Relaxed surfaces of YHfN2 (R-3m)

Miller indices refer to the conventional cell with roughly a = 3.3 Å, c = 16.5 Å. A slab's termination, or an adsorbate's site, needn't be the most stable one. Unless it was free, the lattice is the bulk crystal's, which may come from another functional.

A (10-14) slab (7 Hf, 14 N and 7 Y atoms), relaxed in r2SCAN+rVV10:
28
Lattice="3.2895 0 0 0 6.6507 0 0 0 29.4845" pbc="T T F"
Y 1.645 1.758 7.726
N 0 3.568 7.7
N 0 6.629 7.788
Hf 1.645 5.09 7.893
N 1.645 5.164 9.968
Hf 0 0.106 10.094
N 1.645 1.628 10.083
Y 0 3.365 10.107
N 0 0.142 12.346
Hf 1.645 1.7 12.396
Y 1.645 5.025 12.393
N 0 3.254 12.511
Y 0 0 14.742
N 1.645 1.773 14.67
Hf 0 3.325 14.742
N 1.645 4.878 14.814
N 0 3.396 16.973
Y 1.645 1.626 17.091
Hf 1.645 4.951 17.088
N 0 6.509 17.139
Y 0 3.285 19.378
N 1.645 5.023 19.401
Hf 0 6.545 19.39
N 1.645 1.487 19.517
Hf 1.645 1.56 21.592
N 0 0.022 21.697
N 0 3.083 21.785
Y 1.645 4.893 21.759

A (10-17) slab (14 Hf, 28 N and 14 Y atoms), relaxed in r2SCAN+rVV10:
56
Lattice="6.579 0 0 -1.6447 8.6017 0 0 0 27.9564" pbc="T T F"
Y 4.936 8.235 7.615
N -0.096 6.82 8.309
N 3.387 6.824 8.317
Hf 1.64 5.536 8.7
Hf 4.939 5.36 8.81
N 3.272 3.932 8.973
N 0.026 3.974 9.035
Y 1.647 2.258 9.33
Y 4.925 2.21 9.376
N 0.001 0.483 9.876
N 3.29 0.559 10.054
Hf 0.032 7.689 10.338
Hf 3.263 7.679 10.341
N 1.649 6.102 10.702
N 4.934 6.075 10.762
Y 0.012 4.377 11.339
Y 3.278 4.371 11.329
N 1.641 2.702 11.763
N 4.94 2.703 11.775
Hf 0.004 1.2 12.123
Hf 3.288 1.222 12.163
N -0.004 8.289 12.513
N 3.294 8.288 12.509
Y 1.645 6.611 13.079
Y 4.935 6.604 13.095
N 0 4.933 13.653
N 3.291 4.932 13.651
Hf 1.643 3.406 13.983
Hf 4.936 3.402 13.973
N 0 1.876 14.304
N 3.288 1.877 14.306
Y 1.644 0.205 14.861
Y 4.934 0.198 14.877
N 1.64 7.122 15.448
N 4.938 7.121 15.443
Hf -0.004 5.609 15.834
Hf 3.291 5.587 15.793
N 1.639 4.106 16.182
N 4.938 4.107 16.194
Y -0.012 2.432 16.618
Y 3.3 2.437 16.628
N 1.645 0.734 17.195
N 4.93 0.706 17.255
Hf 1.672 7.731 17.615
Hf 4.902 7.721 17.618
N 3.289 6.249 17.903
N -0.001 6.325 18.08
Y 1.654 4.598 18.58
Y 4.932 4.551 18.627
N -0.026 2.835 18.921
N 3.307 2.876 18.983
Hf 1.64 1.449 19.146
Hf 4.939 1.273 19.256
N -1.549 8.59 19.648
N 1.547 8.587 19.64
Y -0.002 7.175 20.342
